Relaxed surfaces of Ti2Nb2C3 (C2/m)

Miller indices refer to the conventional cell with roughly a = 10.2 Å, b = 3.1 Å, c = 5.4 Å, beta = 99.5°. A slab's termination, or an adsorbate's site, needn't be the most stable one. Unless it was free, the lattice is the bulk crystal's, which may come from another functional.

A (31-1) slab (12 C, 8 Nb and 8 Ti atoms), relaxed in RPBE:
28
Lattice="6.2634 0 0 3.1119 6.2352 0 0 0 21.5363" pbc="T T F"
C 6.273 0.028 7.346
C 3.14 3.125 7.412
C 6.279 3.154 7.373
Ti 1.514 1.647 7.58
Nb 4.815 1.63 7.638
Nb 4.598 4.625 7.556
Ti 7.913 4.649 7.589
Nb 6.276 3.148 9.642
C 1.584 1.594 9.664
Ti 3.068 3.197 9.722
C 4.674 4.71 9.682
C 7.847 4.707 9.678
Ti 3.19 6.223 9.676
Nb 6.219 6.232 9.706
Ti 1.655 1.563 11.814
Nb 7.88 4.763 11.83
C 0.05 0.05 11.854
C 3.14 0.053 11.858
Nb 4.711 1.612 11.894
C 3.139 3.166 11.873
Ti 4.645 4.772 11.86
Ti 3.074 0.111 13.948
Nb 6.172 3.13 13.899
Nb 0.125 0.135 13.98
Ti 3.209 3.113 13.957
C 1.584 1.635 14.124
C 4.708 1.606 14.163
C 4.714 4.732 14.19

A (31-1) slab with O added as an adsorbate (12 C, 8 Nb, 1 O and 8 Ti atoms), relaxed in RPBE with the first 14 atoms held:
29
Lattice="6.2634 0 0 3.1119 6.2352 0 0 0 21.5363" pbc="T T F"
C 6.273 0.028 6.096
C 6.279 3.154 6.123
C 3.14 3.125 6.162
Ti 1.514 1.647 6.33
Nb 4.598 4.625 6.306
Ti 7.913 4.649 6.339
Nb 4.815 1.63 6.388
C 1.584 1.594 8.414
Nb 6.276 3.148 8.392
C 4.674 4.71 8.432
C 7.847 4.707 8.428
Ti 3.19 6.223 8.426
Ti 3.068 3.197 8.472
Nb 6.219 6.232 8.456
C 0.053 0.049 10.61
C 3.14 0.057 10.619
Ti 1.642 1.56 10.567
Nb 4.713 1.624 10.632
C 3.133 3.168 10.635
Ti 4.656 4.763 10.603
Nb 7.873 4.768 10.584
Nb 6.196 3.148 12.641
Nb 0.107 0.109 12.712
Ti 3.124 0.076 12.689
Ti 3.152 3.15 12.689
C 1.589 1.608 12.861
C 4.698 1.633 12.882
C 4.71 4.733 12.882
O 7.84 4.732 12.894
